Relaxed structures: I-42d AgAlTe2(101) on Pnma Sb2S3(100)

3 cells of AgAlTe2(101) on 3 of Sb2S3(100), with [13-1] along [010]; the film is strained by +1.5% and −1.6% in the plane and +0.1% along its normal. The learned potential PET-MAD placed the film on the substrate, for up to three pairs of terminations. DFT then relaxed up to 6 Å on each side of the interface, with the rest of the substrate held and the rest of the film rigid, and the same atoms of each slab alone.

The interface (24 Ag, 24 Al, 72 S, 48 Sb and 48 Te atoms), relaxed in r2SCAN+rVV10:
216
Lattice="-11.5166 0 0 -3.8389 -11.2201 0 0 0 60.48" pbc="T T F"
S -14.405 -9.139 7.804
S -10.566 -9.139 7.804
S -6.727 -9.139 7.804
Sb -12.484 -10.792 8.494
Sb -8.645 -10.792 8.494
Sb -4.806 -10.792 8.494
S -12.484 -6.275 8.545
S -8.645 -6.275 8.545
S -4.806 -6.275 8.545
S -10.561 -1.448 9.621
S -6.722 -1.448 9.621
S -2.883 -1.448 9.621
Sb -10.565 -7.391 9.732
Sb -6.726 -7.391 9.732
Sb -2.887 -7.391 9.732
Sb -12.48 -3.622 10.482
Sb -8.642 -3.622 10.482
Sb -4.803 -3.622 10.482
S -12.481 -9.914 10.764
S -8.642 -9.914 10.764
S -4.803 -9.914 10.764
S -10.562 -4.971 11.516
S -6.724 -4.971 11.516
S -2.885 -4.971 11.516
Sb -10.568 -0.419 11.857
Sb -6.729 -0.419 11.857
Sb -2.89 -0.419 11.857
S -8.643 -2.197 12.532
S -4.805 -2.197 12.532
S -0.966 -2.197 12.532
S -10.557 -7.751 13.535
S -6.718 -7.751 13.535
S -2.879 -7.751 13.535
Sb -12.476 -5.997 14.187
Sb -8.637 -5.997 14.187
Sb -4.799 -5.997 14.187
S -12.476 -10.539 14.459
S -8.637 -10.539 14.459
S -4.799 -10.539 14.459
S -10.557 -4.241 15.307
S -6.718 -4.241 15.307
S -2.879 -4.241 15.307
Sb -14.396 -9.272 15.552
Sb -10.557 -9.272 15.552
Sb -6.718 -9.272 15.552
Sb -8.637 -1.948 16.208
Sb -4.799 -1.948 16.208
Sb -0.96 -1.948 16.208
S -12.476 -6.979 16.453
S -8.637 -6.979 16.453
S -4.799 -6.979 16.453
S -10.557 -0.681 17.301
S -6.718 -0.681 17.301
S -2.879 -0.681 17.301
Sb -10.557 -5.224 17.573
Sb -6.718 -5.224 17.573
Sb -2.879 -5.224 17.573
S -12.476 -3.47 18.225
S -8.637 -3.47 18.225
S -4.799 -3.47 18.225
S -14.396 -9.08 19.256
S -10.557 -9.08 19.256
S -6.718 -9.08 19.256
Sb -12.476 -10.834 19.908
Sb -8.637 -10.834 19.908
Sb -4.799 -10.834 19.908
S -12.476 -6.291 20.18
S -8.637 -6.291 20.18
S -4.799 -6.291 20.18
S -10.557 -1.369 21.029
S -6.718 -1.369 21.029
S -2.879 -1.369 21.029
Sb -10.557 -7.558 21.273
Sb -6.718 -7.558 21.273
Sb -2.879 -7.558 21.273
Sb -12.476 -3.662 21.929
Sb -8.637 -3.662 21.929
Sb -4.799 -3.662 21.929
S -12.476 -9.851 22.174
S -8.637 -9.851 22.174
S -4.799 -9.851 22.174
S -10.557 -4.929 23.023
S -6.718 -4.929 23.023
S -2.879 -4.929 23.023
Sb -10.557 -0.387 23.294
Sb -6.718 -0.387 23.294
Sb -2.879 -0.387 23.294
S -8.637 -2.14 23.947
S -4.799 -2.14 23.947
S -0.96 -2.14 23.947
S -6.571 -7.825 24.944
S -10.746 -7.759 24.971
S -2.888 -7.822 25.036
Sb -12.445 -6.042 25.635
Sb -8.637 -5.878 25.6
Sb -4.806 -6.098 25.651
S -4.688 -10.595 25.943
S -12.489 -10.589 26.043
S -8.743 -10.437 25.979
S -6.834 -4.278 26.605
S -10.465 -4.379 26.727
Sb -10.615 -9.192 27.045
S -2.975 -4.048 26.969
Sb -14.369 -9.268 27.114
Sb -6.855 -9.11 27.052
Sb -0.83 -1.537 27.343
S -8.586 -7.17 27.716
Sb -4.585 -2.142 27.67
S -4.779 -6.97 27.958
S -12.618 -6.863 27.967
Sb -8.576 -1.596 28.132
S -2.764 -0.759 28.661
Sb -6.818 -5.131 28.939
S -10.7 -0.557 28.969
Sb -10.509 -5.254 29.072
Sb -2.892 -5.18 29.185
S -6.812 -0.369 29.419
S -12.251 -3.596 29.723
S -5.032 -3.502 29.694
S -8.73 -3.527 29.79
Te -13.362 -10.031 31.453
Te -8.207 -6.901 31.478
Al -7.341 -0.157 31.742
Te -3.037 -2.386 31.864
Al -12.37 -3.676 32.12
Te -12.29 -6.303 32.369
Te -5.788 -10.037 32.497
Te -7.134 -2.62 32.656
Al -6.168 -7.541 32.867
Al -14.941 -10.827 33.345
Al -10.017 -7.254 33.327
Al -4.794 -3.177 33.545
Te -10.028 -9.87 33.706
Te -11.075 -2.22 33.864
Te -4.642 -5.829 33.978
Ag -7.499 -10.497 34.684
Ag -13.66 -6.93 34.737
Ag -8.681 -3.24 34.862
Te -9.061 -5.918 35.407
Te -14.102 -9.558 35.488
Te -3.814 -1.944 35.603
Ag -11.434 -10.23 36.09
Ag -6.371 -6.487 36.071
Ag -1.168 -2.744 36.081
Te -6.564 -9.157 36.96
Te -12.962 -5.417 36.96
Te -7.843 -1.677 36.96
Al -4.128 -9.888 37.566
Al -10.526 -6.148 37.566
Al -5.408 -2.408 37.566
Te -10.564 -8.687 38.265
Te -5.446 -4.947 38.265
Te -11.844 -1.206 38.265
Al -8.204 -9.573 38.967
Al -3.086 -5.833 38.967
Al -9.484 -2.093 38.967
Te -3.232 -8.402 39.539
Te -9.63 -4.662 39.539
Te -4.511 -0.922 39.539
Ag -12.256 -9.28 40.393
Ag -7.137 -5.54 40.393
Ag -2.019 -1.8 40.393
Te -7.351 -8.233 41.06
Te -2.233 -4.493 41.06
Te -8.631 -0.753 41.06
Ag -4.769 -8.927 41.796
Ag -11.168 -5.187 41.796
Ag -6.049 -1.447 41.796
Te -11.294 -7.854 42.572
Te -6.175 -4.114 42.572
Te -1.057 -0.374 42.572
Al -8.858 -8.585 43.177
Al -3.74 -4.845 43.177
Al -10.138 -1.105 43.177
Te -8.896 -11.124 43.876
Te -3.778 -7.384 43.876
Te -10.176 -3.644 43.876
Al -12.934 -8.27 44.578
Al -7.816 -4.53 44.578
Al -2.698 -0.79 44.578
Te -13.08 -10.84 45.15
Te -7.962 -7.1 45.15
Te -2.844 -3.36 45.15
Ag -5.469 -7.978 46.004
Ag -11.867 -4.238 46.004
Ag -6.749 -0.498 46.004
Te -5.683 -10.67 46.671
Te -12.082 -6.93 46.671
Te -6.963 -3.19 46.671
Ag -9.5 -7.625 47.407
Ag -4.381 -3.885 47.407
Ag -10.779 -0.145 47.407
Te -9.619 -10.284 48.199
Te -4.501 -6.544 48.199
Te -10.899 -2.804 48.199
Al -7.188 -11.011 48.787
Al -13.586 -7.271 48.787
Al -8.467 -3.531 48.787
Te -13.578 -9.834 49.475
Te -8.46 -6.094 49.475
Te -3.341 -2.354 49.475
Al -11.197 -10.648 50.284
Al -6.079 -6.908 50.284
Al -12.477 -3.168 50.284
Te -6.054 -9.56 50.675
Te -12.452 -5.82 50.675
Te -7.334 -2.08 50.675
Ag -15.277 -11.172 51.172
Ag -10.159 -7.432 51.172
Ag -5.04 -3.692 51.172
Ag -8.409 -9.671 51.827
Ag -3.291 -5.931 51.827
Ag -9.689 -2.191 51.827
Te -10.893 -9.614 52.633
Te -5.774 -5.874 52.633
Te -12.172 -2.134 52.633

The strained slab of I-42d AgAlTe2(101) alone (24 Ag, 24 Al and 48 Te atoms), relaxed in r2SCAN+rVV10:
96
Lattice="-11.5166 0 0 -3.8389 -11.2201 0 0 0 34.56" pbc="T T F"
Te -13.352 -10.355 6.666
Te -8.234 -6.615 6.667
Te -3.115 -2.876 6.669
Te -5.893 -10.083 7.658
Te -12.291 -6.345 7.658
Te -7.173 -2.603 7.658
Al -6.244 -7.548 7.917
Al -12.642 -3.809 7.919
Al -7.523 -0.067 7.918
Al -15.054 -10.806 8.562
Al -9.935 -7.067 8.562
Al -4.818 -3.328 8.564
Te -9.915 -9.662 9.276
Te -4.797 -5.922 9.275
Te -11.195 -2.181 9.276
Ag -7.361 -10.607 9.976
Ag -13.759 -6.867 9.976
Ag -8.641 -3.127 9.976
Te -14.195 -9.524 10.703
Te -9.077 -5.784 10.703
Te -3.958 -2.043 10.703
Ag -11.603 -10.234 11.422
Ag -6.485 -6.494 11.422
Ag -1.366 -2.754 11.422
Te -6.583 -9.16 12.221
Te -12.981 -5.42 12.221
Te -7.863 -1.68 12.221
Al -4.148 -9.892 12.826
Al -10.546 -6.152 12.826
Al -5.427 -2.412 12.826
Te -10.584 -8.69 13.526
Te -5.465 -4.95 13.526
Te -11.863 -1.21 13.526
Al -8.224 -9.576 14.227
Al -3.105 -5.836 14.227
Al -9.504 -2.096 14.227
Te -3.251 -8.406 14.799
Te -9.649 -4.666 14.799
Te -4.531 -0.926 14.799
Ag -12.275 -9.284 15.654
Ag -7.157 -5.544 15.654
Ag -2.038 -1.804 15.654
Te -7.371 -8.236 16.32
Te -2.252 -4.496 16.32
Te -8.651 -0.756 16.32
Ag -4.789 -8.931 17.056
Ag -11.187 -5.191 17.056
Ag -6.069 -1.451 17.056
Te -11.313 -7.858 17.832
Te -6.195 -4.118 17.832
Te -1.076 -0.378 17.832
Al -8.878 -8.589 18.438
Al -3.759 -4.849 18.438
Al -10.158 -1.109 18.438
Te -8.915 -11.128 19.137
Te -3.797 -7.388 19.137
Te -10.195 -3.648 19.137
Al -12.954 -8.274 19.839
Al -7.836 -4.534 19.839
Al -2.717 -0.794 19.839
Te -13.1 -10.844 20.411
Te -7.981 -7.104 20.411
Te -2.863 -3.364 20.411
Ag -5.489 -7.981 21.265
Ag -11.887 -4.242 21.265
Ag -6.768 -0.501 21.265
Te -5.703 -10.674 21.931
Te -12.101 -6.934 21.931
Te -6.982 -3.194 21.931
Ag -9.519 -7.628 22.667
Ag -4.401 -3.889 22.667
Ag -10.799 -0.148 22.667
Te -9.639 -10.288 23.46
Te -4.52 -6.548 23.46
Te -10.918 -2.808 23.46
Al -7.207 -11.015 24.048
Al -13.605 -7.275 24.048
Al -8.487 -3.535 24.048
Te -13.598 -9.838 24.736
Te -8.479 -6.098 24.736
Te -3.361 -2.357 24.736
Al -11.217 -10.651 25.544
Al -6.098 -6.911 25.544
Al -12.496 -3.171 25.544
Te -6.074 -9.564 25.936
Te -12.472 -5.824 25.936
Te -7.353 -2.084 25.936
Ag -15.297 -11.176 26.433
Ag -10.178 -7.436 26.433
Ag -5.06 -3.696 26.433
Ag -8.428 -9.675 27.087
Ag -3.31 -5.935 27.087
Ag -9.708 -2.195 27.087
Te -10.912 -9.617 27.894
Te -5.794 -5.877 27.894
Te -12.192 -2.137 27.894

The interface (24 Ag, 24 Al, 72 S, 48 Sb and 48 Te atoms), relaxed in r2SCAN+rVV10:
216
Lattice="-11.5166 0 0 -3.8389 -11.2201 0 0 0 60.48" pbc="T T F"
S -14.405 -9.139 7.634
S -10.566 -9.139 7.634
S -6.727 -9.139 7.634
Sb -12.484 -10.792 8.323
Sb -8.645 -10.792 8.323
Sb -4.806 -10.792 8.323
S -12.484 -6.275 8.374
S -8.645 -6.275 8.374
S -4.806 -6.275 8.374
S -10.561 -1.448 9.45
S -6.722 -1.448 9.45
S -2.883 -1.448 9.45
Sb -10.565 -7.391 9.561
Sb -6.726 -7.391 9.561
Sb -2.887 -7.391 9.561
Sb -12.48 -3.622 10.311
Sb -8.642 -3.622 10.311
Sb -4.803 -3.622 10.311
S -12.481 -9.914 10.594
S -8.642 -9.914 10.594
S -4.803 -9.914 10.594
S -10.562 -4.971 11.345
S -6.724 -4.971 11.345
S -2.885 -4.971 11.345
Sb -10.568 -0.419 11.686
Sb -6.729 -0.419 11.686
Sb -2.89 -0.419 11.686
S -8.643 -2.197 12.362
S -4.805 -2.197 12.362
S -0.966 -2.197 12.362
S -10.557 -7.751 13.364
S -6.718 -7.751 13.364
S -2.879 -7.751 13.364
Sb -12.476 -5.997 14.016
Sb -8.637 -5.997 14.016
Sb -4.799 -5.997 14.016
S -12.476 -10.539 14.288
S -8.637 -10.539 14.288
S -4.799 -10.539 14.288
S -10.557 -4.241 15.137
S -6.718 -4.241 15.137
S -2.879 -4.241 15.137
Sb -14.396 -9.272 15.381
Sb -10.557 -9.272 15.381
Sb -6.718 -9.272 15.381
Sb -8.637 -1.948 16.037
Sb -4.799 -1.948 16.037
Sb -0.96 -1.948 16.037
S -12.476 -6.979 16.282
S -8.637 -6.979 16.282
S -4.799 -6.979 16.282
S -10.557 -0.681 17.131
S -6.718 -0.681 17.131
S -2.879 -0.681 17.131
Sb -10.557 -5.224 17.402
Sb -6.718 -5.224 17.402
Sb -2.879 -5.224 17.402
S -12.476 -3.47 18.055
S -8.637 -3.47 18.055
S -4.799 -3.47 18.055
S -14.396 -9.08 19.086
S -10.557 -9.08 19.086
S -6.718 -9.08 19.086
Sb -12.476 -10.834 19.738
Sb -8.637 -10.834 19.738
Sb -4.799 -10.834 19.738
S -12.476 -6.291 20.01
S -8.637 -6.291 20.01
S -4.799 -6.291 20.01
S -10.557 -1.369 20.858
S -6.718 -1.369 20.858
S -2.879 -1.369 20.858
Sb -10.557 -7.558 21.103
Sb -6.718 -7.558 21.103
Sb -2.879 -7.558 21.103
Sb -12.476 -3.662 21.759
Sb -8.637 -3.662 21.759
Sb -4.799 -3.662 21.759
S -12.476 -9.851 22.003
S -8.637 -9.851 22.003
S -4.799 -9.851 22.003
S -10.557 -4.929 22.852
S -6.718 -4.929 22.852
S -2.879 -4.929 22.852
Sb -10.557 -0.387 23.124
Sb -6.718 -0.387 23.124
Sb -2.879 -0.387 23.124
S -8.637 -2.14 23.776
S -4.799 -2.14 23.776
S -0.96 -2.14 23.776
S -6.673 -7.833 24.745
S -10.584 -7.785 24.787
S -2.897 -7.818 24.809
Sb -12.476 -5.996 25.434
Sb -8.632 -5.986 25.449
Sb -4.798 -6.026 25.478
S -12.47 -10.58 25.806
S -4.728 -10.622 25.81
S -8.688 -10.546 25.786
S -10.529 -4.346 26.518
S -6.756 -4.276 26.56
S -2.869 -4.318 26.587
Sb -10.556 -9.224 26.824
Sb -14.362 -9.23 26.868
Sb -6.795 -9.104 26.852
Sb -4.815 -1.846 27.425
Sb -0.935 -1.538 27.361
S -8.579 -7.152 27.626
Sb -8.671 -1.813 27.583
S -4.833 -7.093 27.689
S -12.487 -7.014 27.695
S -2.91 -0.693 28.592
Sb -10.58 -5.227 28.834
S -6.688 -0.71 28.804
S -10.587 -0.644 28.767
Sb -2.817 -5.266 28.85
Sb -6.706 -5.085 28.932
S -4.731 -3.47 29.403
S -8.719 -3.477 29.498
S -12.438 -3.698 29.603
Ag -6.296 -1.545 31.253
Te -11.841 -7.89 31.659
Te -1.579 -0.74 31.733
Ag -11.777 -5.191 31.769
Te -6.591 -4.154 32.094
Ag -4.575 -9.586 32.39
Ag -9.611 -8.435 33.137
Ag -10.812 -0.828 33.213
Ag -4.245 -4.593 33.265
Te -9.168 -11.185 33.381
Te -10.403 -3.593 33.528
Te -3.929 -7.328 33.563
Al -12.938 -8.059 34.002
Al -2.815 -0.605 33.979
Al -7.991 -4.416 34.201
Te -13.065 -10.582 34.832
Te -8.003 -6.982 34.811
Te -2.822 -3.09 34.927
Al -5.628 -7.848 35.526
Al -12.008 -4.094 35.524
Al -6.889 -0.359 35.476
Te -5.816 -10.409 36.057
Te -12.178 -6.643 36.087
Te -7.08 -2.897 36.135
Ag -9.699 -7.536 36.943
Ag -4.581 -3.796 36.943
Ag -10.979 -0.056 36.943
Te -9.914 -10.229 37.61
Te -4.795 -6.489 37.61
Te -11.193 -2.748 37.61
Ag -7.332 -10.923 38.345
Ag -13.73 -7.183 38.345
Ag -8.611 -3.443 38.345
Te -13.856 -9.85 39.121
Te -8.737 -6.11 39.121
Te -3.619 -2.37 39.121
Al -11.42 -10.581 39.727
Al -6.302 -6.841 39.727
Al -1.183 -3.101 39.727
Te -6.34 -9.38 40.426
Te -12.738 -5.64 40.426
Te -7.619 -1.9 40.426
Al -3.98 -10.266 41.128
Al -10.378 -6.526 41.128
Al -5.26 -2.786 41.128
Te -10.524 -9.096 41.7
Te -5.406 -5.356 41.7
Te -11.804 -1.616 41.7
Ag -8.031 -9.974 42.554
Ag -2.913 -6.234 42.554
Ag -9.311 -2.494 42.554
Te -3.127 -8.926 43.221
Te -9.525 -5.186 43.221
Te -4.407 -1.446 43.221
Ag -12.062 -9.621 43.957
Ag -6.943 -5.881 43.957
Ag -1.825 -2.14 43.957
Te -7.069 -8.548 44.733
Te -1.951 -4.808 44.733
Te -8.349 -1.068 44.733
Al -4.634 -9.279 45.338
Al -11.032 -5.539 45.338
Al -5.914 -1.799 45.338
Te -11.07 -8.078 46.037
Te -5.951 -4.338 46.037
Te -0.833 -0.598 46.037
Al -8.71 -8.964 46.739
Al -3.592 -5.224 46.739
Al -9.99 -1.484 46.739
Te -3.738 -7.794 47.311
Te -10.136 -4.053 47.311
Te -5.017 -0.313 47.311
Ag -12.776 -8.711 48.19
Ag -7.658 -4.971 48.19
Ag -2.539 -1.231 48.19
Te -7.85 -7.665 48.84
Te -2.732 -3.925 48.84
Te -9.13 -0.185 48.84
Ag -5.199 -8.125 49.664
Ag -11.597 -4.385 49.664
Ag -6.478 -0.645 49.664
Te -5.34 -10.88 50.239
Te -11.738 -7.14 50.239
Te -6.62 -3.4 50.239
Al -9.338 -8.037 50.985
Al -4.22 -4.297 50.985
Al -10.618 -0.557 50.985
Al -13.734 -8.04 51.581
Al -8.615 -4.3 51.581
Al -3.497 -0.56 51.581
Te -9.52 -10.489 51.941
Te -4.402 -6.749 51.941
Te -10.8 -3.009 51.941
Te -13.522 -10.232 52.842
Te -8.404 -6.492 52.842
Te -3.285 -2.752 52.842

The strained slab of I-42d AgAlTe2(101) alone (24 Ag, 24 Al and 48 Te atoms), relaxed in r2SCAN+rVV10:
96
Lattice="-11.5166 0 0 -3.8389 -11.2201 0 0 0 34.56" pbc="T T F"
Te -11.92 -8.145 6.691
Te -6.801 -4.405 6.691
Te -1.682 -0.665 6.691
Ag -4.737 -9.507 7.459
Ag -11.135 -5.767 7.458
Ag -6.016 -2.027 7.458
Ag -9.632 -8.214 8.162
Ag -4.514 -4.474 8.162
Ag -10.912 -0.735 8.162
Te -9.075 -10.999 8.593
Te -3.957 -7.258 8.593
Te -10.355 -3.519 8.593
Al -12.999 -8.117 9.034
Al -7.88 -4.377 9.034
Al -2.762 -0.636 9.034
Te -13.093 -10.646 9.869
Te -7.975 -6.907 9.869
Te -2.856 -3.166 9.869
Al -5.614 -7.85 10.547
Al -12.012 -4.11 10.547
Al -6.893 -0.37 10.547
Te -5.779 -10.413 11.105
Te -12.177 -6.673 11.105
Te -7.058 -2.933 11.105
Ag -9.686 -7.543 11.973
Ag -4.567 -3.803 11.973
Ag -10.966 -0.063 11.973
Te -9.9 -10.235 12.639
Te -4.782 -6.495 12.639
Te -11.18 -2.755 12.639
Ag -7.318 -10.93 13.375
Ag -13.716 -7.19 13.375
Ag -8.598 -3.45 13.375
Te -13.842 -9.857 14.151
Te -8.724 -6.117 14.151
Te -3.605 -2.377 14.151
Al -11.407 -10.588 14.757
Al -6.289 -6.848 14.757
Al -1.17 -3.108 14.757
Te -6.326 -9.387 15.456
Te -12.724 -5.647 15.456
Te -7.606 -1.907 15.456
Al -3.966 -10.273 16.158
Al -10.365 -6.533 16.158
Al -5.246 -2.793 16.158
Te -10.511 -9.103 16.73
Te -5.392 -5.362 16.73
Te -11.79 -1.623 16.73
Ag -8.018 -9.98 17.584
Ag -2.899 -6.24 17.584
Ag -9.297 -2.5 17.584
Te -3.114 -8.933 18.251
Te -9.512 -5.193 18.251
Te -4.393 -1.453 18.251
Ag -12.048 -9.627 18.986
Ag -6.93 -5.887 18.986
Ag -1.811 -2.147 18.986
Te -7.056 -8.554 19.762
Te -1.937 -4.814 19.762
Te -8.335 -1.074 19.762
Al -4.62 -9.286 20.368
Al -11.019 -5.545 20.368
Al -5.9 -1.805 20.368
Te -11.056 -8.084 21.067
Te -5.938 -4.344 21.067
Te -0.819 -0.604 21.067
Al -8.697 -8.97 21.769
Al -3.578 -5.23 21.769
Al -9.976 -1.49 21.769
Te -3.724 -7.8 22.341
Te -10.122 -4.06 22.341
Te -5.004 -0.32 22.341
Ag -12.763 -8.718 23.219
Ag -7.644 -4.978 23.219
Ag -2.526 -1.238 23.219
Te -7.837 -7.672 23.87
Te -2.719 -3.932 23.87
Te -9.117 -0.192 23.87
Ag -5.185 -8.132 24.694
Ag -11.584 -4.392 24.694
Ag -6.465 -0.652 24.694
Te -5.327 -10.887 25.269
Te -11.725 -7.147 25.269
Te -6.607 -3.407 25.269
Al -9.325 -8.044 26.014
Al -4.206 -4.304 26.014
Al -10.604 -0.564 26.014
Al -13.721 -8.047 26.611
Al -8.602 -4.307 26.611
Al -3.484 -0.567 26.611
Te -9.507 -10.496 26.971
Te -4.388 -6.756 26.971
Te -10.786 -3.016 26.971
Te -13.509 -10.239 27.871
Te -8.39 -6.499 27.871
Te -3.272 -2.759 27.871
